Relaxed structures from a DFT study of an extra O atom in amorphous Ti35Al15N50

They can include metastable forms, forms that only their symmetry keeps from distorting, and reference structures, such as a clean host or a free molecule. Many lattices were held, and may come from another functional. Learned potentials proposed many of the starting structures, and made any amorphous part.

A cell of the glass with one added O atom (18 Al, 60 N, 1 O and 42 Ti atoms), relaxed in r2SCAN:
121
Lattice="10.8072 0.0812 0.0306 0.0777 10.971 -0.2084 0.0383 -0.2111 11.323" pbc="T T T"
Ti 5.76 5.032 -0.072
N 1.561 7.09 -0.094
N 9.186 7.597 -0.054
Ti 9.884 3.969 -0.027
Al 3.462 6.929 -0.012
N 1.019 4.103 0.095
N 7.914 4.723 0.25
N 0.771 1.014 0.479
N 5.289 7.053 0.737
Ti 9.377 1.335 0.774
N 7.245 1.91 0.884
Ti 5.275 2.32 0.909
N 3.213 9.71 1.032
O 3.087 2.701 1.104
Al 2.489 4.491 1.199
Ti 9.247 9.438 1.176
Al 1.618 10.644 1.371
Ti 4.741 10.635 1.542
N 0.39 9.206 1.624
N 5.568 4.197 1.831
Ti 9.118 6.538 1.774
N 9.682 2.954 1.885
Ti 7.675 3.681 1.896
Ti 6.258 8.302 1.969
N 2.913 6.107 2.249
Ti 1.358 7.506 2.189
N 8.989 0.216 2.342
N 8.241 8.206 2.441
Ti 4.819 5.922 2.522
N 4.631 1.444 2.578
Al 2.608 2.111 2.873
N 1.705 3.773 2.919
Ti 10.582 4.276 2.945
N 10.818 6.401 2.901
N 5.97 9.989 3.053
N 1.586 0.532 3.309
N 8.389 5.321 3.257
Ti 7.962 10.092 3.386
Ti 5.026 3.255 3.517
Ti 9.317 1.729 3.643
N 5.689 7.285 3.72
Ti 0.497 10.123 3.894
Al 2.538 5.039 3.954
Ti 7.678 7.12 4.064
N 1.461 8.226 4.068
Ti 5.154 0.594 4.321
N 4.359 4.907 4.353
N 3.581 2.191 4.61
N 10.084 3.39 4.586
Al 7.025 2.279 4.847
Al 0.388 6.836 4.777
N 9.646 0.149 4.941
Ti 5.649 8.958 4.851
N 3.991 10.137 4.949
Ti 8.346 4.476 5.025
N 7.738 8.98 5.011
Ti 2.581 0.6 5.236
Al 5.249 6.162 5.367
N 1.456 5.384 5.47
Ti 2.604 8.824 5.513
N 1.19 10.341 5.828
N 7.092 6.08 5.881
Al 0.2 4.034 5.963
Ti 8.146 10.821 5.951
N 6.083 1.081 6.09
N 10.11 7.557 6.193
Ti 4.401 2.629 6.348
N 3.972 6.874 6.483
Ti 10.649 1.034 6.719
Ti 8.163 7.952 6.675
N 9.438 4.821 6.834
Ti 4.812 10.86 6.758
N 5.789 8.975 6.908
Al 2.697 5.568 6.982
N 3.12 1.181 7.061
N 0.568 2.737 7.224
N 8.852 1.518 7.289
Ti 10.711 9.204 7.276
N 2.278 8.632 7.43
N 3.518 3.943 7.602
Ti 6.974 1.975 7.693
Ti 7.376 5.369 7.742
N 8.616 9.693 7.677
Al 4.26 8.179 7.794
Al 2.227 2.543 7.95
Ti 10.309 6.256 7.978
Ti 2.285 10.545 7.954
Ti 9.552 3.354 8.383
N 1.554 5.88 8.447
N 8.422 6.89 8.405
Ti 6.683 9.914 8.394
N 0.23 0.091 8.455
N 7.61 3.627 8.579
N 4.269 10.356 8.663
Ti 8.986 0.463 9.047
N 10.732 8.138 8.956
Ti 1.884 7.764 9.086
N 6.931 0.836 9.412
Al 3.871 3.776 9.52
Ti 8.838 8.584 9.454
Ti 4.823 1.173 9.625
N 2.82 2.146 9.643
N 10.123 4.968 9.613
N 6.424 5.873 9.585
N 4.027 7.837 9.736
N 1.856 9.624 9.965
N 6.868 8.965 10.087
N 9.507 2.192 10.174
Al 1.202 5.276 10.201
Ti 8.453 5.897 10.227
Al 0.432 -0.132 10.291
N 5.418 3.049 10.335
Al 5.804 7.468 10.268
Ti 7.453 2.609 10.351
Al 3.672 9.66 10.436
N 9.539 10.244 10.651
N 3.561 4.927 10.915
Ti 0.264 8.258 10.966
Ti 6.975 -0.136 11.169
Al 1.844 2.188 11.196
N 4.958 0.212 11.309

A cell of the glass after its guest was taken out (18 Al, 60 N and 42 Ti atoms), relaxed in r2SCAN:
120
Lattice="10.8072 0.0812 0.0306 0.0777 10.971 -0.2084 0.0383 -0.2111 11.323" pbc="T T T"
N 1.565 7.008 -0.112
N 9.196 7.592 -0.06
Ti 9.821 3.977 0.009
N 1.021 4.129 0.039
Ti 5.81 5.009 -0.036
Al 3.487 6.928 -0.023
N 7.903 4.697 0.249
N 0.834 1 0.496
N 5.322 7.063 0.731
Ti 9.319 1.329 0.796
N 7.296 1.853 0.897
Ti 5.407 2.297 0.902
N 3.193 9.675 1.034
Al 2.354 4.771 1.152
Ti 9.259 9.446 1.164
Al 1.612 10.64 1.423
Ti 4.655 10.68 1.522
N 0.404 9.19 1.587
N 5.586 4.188 1.836
Ti 9.151 6.561 1.77
N 9.725 2.95 1.878
Ti 6.268 8.348 1.943
Ti 7.675 3.634 1.95
Ti 1.382 7.565 2.227
N 2.928 6.222 2.281
N 9.11 0.192 2.403
N 4.275 1.573 2.406
N 8.244 8.225 2.43
Ti 4.854 5.948 2.502
N 1.906 3.74 2.701
Ti 10.477 4.328 2.946
N 0.06 6.327 2.858
N 5.952 10.077 2.995
Al 2.512 2.054 3.099
N 8.479 5.328 3.273
N 1.514 0.505 3.391
Ti 7.945 10.132 3.364
Ti 4.92 3.297 3.478
Ti 9.39 1.73 3.643
N 5.711 7.317 3.698
Al 2.563 5.047 3.885
Ti 0.464 10.116 3.992
Ti 7.696 7.135 4.064
N 1.444 8.242 4.102
Ti 5.069 0.662 4.279
N 4.369 4.951 4.333
N 10.146 3.376 4.591
N 3.537 2.2 4.697
Al 7.008 2.281 4.734
Al 0.398 6.821 4.78
Ti 5.665 9.011 4.796
N 3.997 10.14 4.924
N 9.656 0.177 5.016
Ti 8.372 4.467 5.032
N 7.751 9.016 4.981
Ti 2.581 0.565 5.352
N 1.484 5.342 5.415
Al 5.254 6.204 5.351
Ti 2.647 8.794 5.526
N 7.093 6.076 5.863
N 1.184 10.324 5.881
N 6.078 1.095 6.025
Al 0.227 4.024 5.982
Ti 8.135 10.83 5.959
N 10.11 7.542 6.193
Ti 4.424 2.614 6.403
N 3.969 6.877 6.486
Ti 8.047 7.982 6.676
Ti 4.849 10.836 6.741
Ti 10.652 1.028 6.759
N 9.44 4.805 6.82
N 5.839 8.939 6.883
Al 2.714 5.546 6.964
N 3.149 1.171 7.148
N 8.863 1.531 7.307
N 0.594 2.735 7.256
Ti 10.677 9.184 7.274
N 2.274 8.595 7.426
Ti 6.979 1.963 7.667
N 3.547 3.939 7.658
Ti 7.351 5.363 7.74
N 8.627 9.696 7.68
Al 4.284 8.188 7.8
Ti 10.259 6.287 7.922
Al 2.251 2.546 8.001
Ti 2.292 10.497 7.96
Ti 9.541 3.341 8.382
N 1.526 5.852 8.393
N 8.39 6.897 8.394
Ti 6.691 9.906 8.383
N 0.245 0.08 8.491
N 7.597 3.612 8.567
N 4.288 10.296 8.661
N 10.725 8.123 8.95
Ti 8.994 0.464 9.069
Ti 1.888 7.727 9.063
N 6.942 0.823 9.403
Ti 8.838 8.581 9.458
Ti 4.86 1.144 9.619
Al 3.897 3.783 9.584
N 10.077 4.971 9.606
N 6.41 5.849 9.572
N 2.841 2.176 9.732
N 4.029 7.796 9.737
N 1.86 9.574 9.961
Al 1.071 5.286 10.116
N 6.871 8.947 10.089
N 9.538 2.197 10.191
Ti 8.435 5.896 10.222
Al 0.439 -0.187 10.322
Ti 7.471 2.595 10.328
Al 5.817 7.448 10.258
N 5.443 3.023 10.363
Al 3.676 9.627 10.423
N 9.539 10.244 10.658
Al 1.602 2.223 11.035
N 3.63 4.886 11.031
Ti 0.29 8.217 10.958
Ti 7.08 10.807 10.955
N 4.986 0.178 11.3

A cell of the glass with one added O atom (18 Al, 60 N, 1 O and 42 Ti atoms), relaxed in r2SCAN:
121
Lattice="10.8903 0.0109 0.2212 0.0112 11.0029 0.2859 0.2182 0.2898 10.8402" pbc="T T T"
N 2.983 0.055 0.446
Ti 8.33 3.303 0.443
Ti 5.208 2.323 0.65
Ti 1.267 7.58 0.577
Ti 4.445 9.887 0.642
Ti 7.15 6.988 0.732
N 4.64 4.48 0.778
N 0.213 9.353 0.84
N 7.864 5.191 0.884
N 0.091 6.226 1
Ti 4.374 6.631 1.197
Ti 10.257 0.151 1.28
N 1.85 3.811 1.308
N 6.931 8.996 1.279
Ti 7.41 0.552 1.641
Ti 0.13 2.825 1.695
Ti 8.924 8.881 1.677
N 6.865 2.574 1.774
N 9.265 1.749 1.975
N 4.175 8.495 2.04
Ti 9.45 5.344 2.112
Al 2.579 0.719 2.167
N 3.987 1.93 2.212
Ti 6.399 4.587 2.219
Ti 3.548 3.899 2.444
Ti 1.295 5.459 2.462
N 6.009 6.644 2.56
Al 5.907 8.776 2.827
N 0.877 1.192 2.927
N 9.133 7.354 2.947
N 1.407 7.455 3.037
N 8.755 10.353 3.007
Ti 8.365 2.889 3.289
Ti 5.649 2.155 3.36
N 10.663 4.198 3.408
Al 2.88 8.524 3.361
N 6.042 10.873 3.39
Ti 9.862 0.591 3.777
N 5.083 4.044 3.84
N 2.881 10.356 3.832
N 8.081 4.845 3.922
N 2.648 4.988 3.88
Ti 7.465 6.73 3.859
Al 10.637 7.937 4.027
Ti 4.636 6 4.079
Al 4.509 11.021 4.445
N 6.835 8.533 4.517
Al 7.466 10.242 4.457
Ti 0.416 2.663 4.634
N 7.161 2.202 4.739
N 10.733 9.647 4.768
Al 1.314 10.755 4.81
Al 9.811 4.991 4.892
Ti 1.875 6.316 5.05
N 3.488 7.615 4.95
Ti 6.577 4.117 5.216
Ti 3.418 3.846 5.415
N 10.626 6.595 5.401
N 6.042 6.104 5.63
N 10.627 0.939 5.776
N 1.983 2.522 5.851
Ti 8.755 2.122 6.022
Ti 5.933 1.398 6.05
N 8.123 10.838 6.095
N 10.213 3.752 6.202
Al 6.61 7.848 6.2
Ti 3.49 9.107 6.316
Al 9.867 10.122 6.333
N 4.748 10.687 6.289
Ti 3.395 1.232 6.631
N 4.824 2.96 6.579
N 2.026 10.503 6.588
N 2.622 5.288 6.748
Ti 4.159 6.53 6.736
N 7.71 3.805 6.934
Ti 1.069 4.053 7.12
Al 9.969 6.967 7.085
Ti 0.948 1.095 7.198
N 8.032 7.123 7.276
N 5.22 8.312 7.316
Ti 6.868 5.521 7.495
Al 7.857 0.251 7.66
N 2.706 7.868 7.658
N 10.095 8.805 7.657
Ti 1.144 9.178 7.947
N 6.014 0.886 8.009
Al 5.557 10.007 8.06
Ti 3.959 3.969 8.151
Ti 9.409 3.969 8.159
Ti 6.859 2.706 8.448
N 5 5.63 8.379
N 10.64 5.684 8.354
N 2.767 1.273 8.497
N 10.988 2.761 8.506
Al 8.403 8.335 8.626
Ti 1.84 6.431 8.653
N 7.305 9.739 8.834
N 0.354 10.805 8.871
N 2.263 4.387 9.25
Ti 4.444 7.755 9.226
O 7.415 4.868 9.253
Ti 4.558 1.11 9.378
Ti 9.883 1.319 9.45
N 8.461 2.624 9.539
N 5.145 3.065 9.528
N 0.72 7.85 9.508
N 4.493 9.738 9.627
Al 0.848 3.396 9.92
Ti 1.78 0.378 9.977
Al 5.842 5.2 10.023
Ti 10.421 9.39 10.184
Ti 10.231 6.362 10.339
N 3.073 6.884 10.443
N 5.885 7.117 10.449
N 8.951 7.93 10.409
Al 7.319 10.368 10.576
N 0.67 1.722 10.756
N 6.045 0.658 10.937
Al 2.992 5.021 10.85
N 10.377 4.299 11.14
N 9.029 10.958 11.063

A cell of the glass with one added O atom (18 Al, 60 N, 1 O and 42 Ti atoms), relaxed in r2SCAN:
121
Lattice="10.9604 0.0214 -0.0928 0.0251 11.1713 -0.1283 -0.0965 -0.1298 11.0848" pbc="T T T"
Al 8.999 9.311 0.086
Ti 7.588 6.922 0.246
Ti 4.213 11.061 0.224
N 3.307 3.596 0.275
Ti 6.955 0.458 0.538
Al 10.329 4.754 0.46
N 10.868 9.245 0.547
N 10.913 1.15 0.601
N 5.699 9.797 0.632
Ti 2 1.884 0.697
N 6.075 4.089 0.663
N 9.185 6.114 1.136
Ti 4.745 7.866 1.062
N 2.514 0.057 1.285
Ti 1.895 9.317 1.351
N 8.518 10.616 1.415
N 5.198 1.266 1.488
N 7.924 2.047 1.469
N 4.001 5.96 1.524
Al 9.776 2.336 1.564
Ti 10.534 10.943 1.724
N 0.992 7.304 1.81
Ti 7.107 9.204 1.827
N 6.415 7.376 2.144
N 10.442 3.933 2.184
Ti 3.245 4.104 2.197
Ti 10.031 7.612 2.212
Ti 6.282 2.861 2.281
N 3.533 8.623 2.528
N 1.965 2.495 2.562
Ti 2.595 6.809 2.593
Ti 5.78 5.591 2.704
Al 9.099 5.098 2.756
Al 2.272 0.713 3.084
N 7.404 4.448 3.098
Al 5.261 0.436 3.219
Ti 8.047 0.713 3.163
N 9.903 1.197 3.242
N 1.062 10.38 3.198
N 4.665 3.823 3.404
Al 0.859 3.664 3.494
N 6.286 10.056 3.456
N 2.077 5.144 3.666
N 9.257 8.847 3.669
N 10.092 6.296 3.809
Ti 5.129 8.332 3.896
N 6.467 1.755 4.039
Ti 2.395 9.1 4.111
N 3.742 0.779 4.218
N 4.969 6.356 4.408
Al 7.723 9.458 4.543
Al 10.741 9.808 4.45
Ti 0.93 6.538 4.836
Ti 7.393 3.66 4.895
Al 3.504 5.307 4.924
Al 10.236 1.618 5.025
Ti 4.742 2.709 4.966
N 0.474 3.064 5.234
N 0.912 8.445 5.221
N 8.249 11.072 5.162
Ti 9.042 7.167 5.311
N 3.867 9.262 5.447
N 8.112 5.444 5.549
N 6.886 8.154 5.558
N 8.796 2.571 5.775
Ti 6.39 6.28 5.836
Al 3.744 0.005 5.891
N 10.812 0.004 5.915
Ti 6.793 1.066 5.9
Ti 9.794 4.454 6.074
N 3.531 3.839 6.214
N 2.619 6.433 6.187
N 10.715 6.205 6.406
N 6.247 2.957 6.484
Ti 1.828 2.819 6.568
N 5.383 0.047 6.727
Al 3.016 8.14 6.659
N 9.389 8.785 6.712
Ti 5.692 9.231 6.849
Ti 9.179 10.817 6.786
N 2.467 0.922 6.971
Ti 0.155 7.954 7.152
Al 1.181 10.841 7.16
Al 2.692 5.161 7.435
N 6.067 5.637 7.627
Ti 8.197 2.642 7.691
N 1.759 9.107 7.736
Ti 5.102 3.73 7.839
N 1.218 4.151 7.885
N 9.136 4.402 7.932
N 4.393 8.161 8.031
N 9.351 1.226 8.336
N 6.946 9.751 8.268
Ti 10.668 5.536 8.442
Ti 8.714 8.393 8.569
Ti 5.498 0.478 8.723
Al 7.629 5.307 8.721
Al 4.911 6.548 8.714
N 4.281 2.219 8.837
O 0.825 0.005 9.033
N 3.65 5.187 9.02
N 10.659 7.531 9.029
Ti 2.784 1.044 9.051
Al 3.085 9.015 9.088
Ti 8.002 0.016 9.263
N 3.968 10.601 9.356
N 9.431 9.916 9.502
Ti 0.353 9.442 9.661
Ti 2.031 4.096 9.838
N 6.72 1.601 9.899
Ti 10.535 1.734 9.861
N 1.396 2.278 9.896
Ti 5.95 8.974 9.893
N 5.52 6.95 10.423
N 0.619 5.217 10.488
N 2.141 8.437 10.551
N 9.489 3.163 10.682
Ti 4.812 2.321 10.826
Ti 7.533 3.055 10.85
Ti 0.636 7.168 10.877
Ti 4.606 5.079 10.967
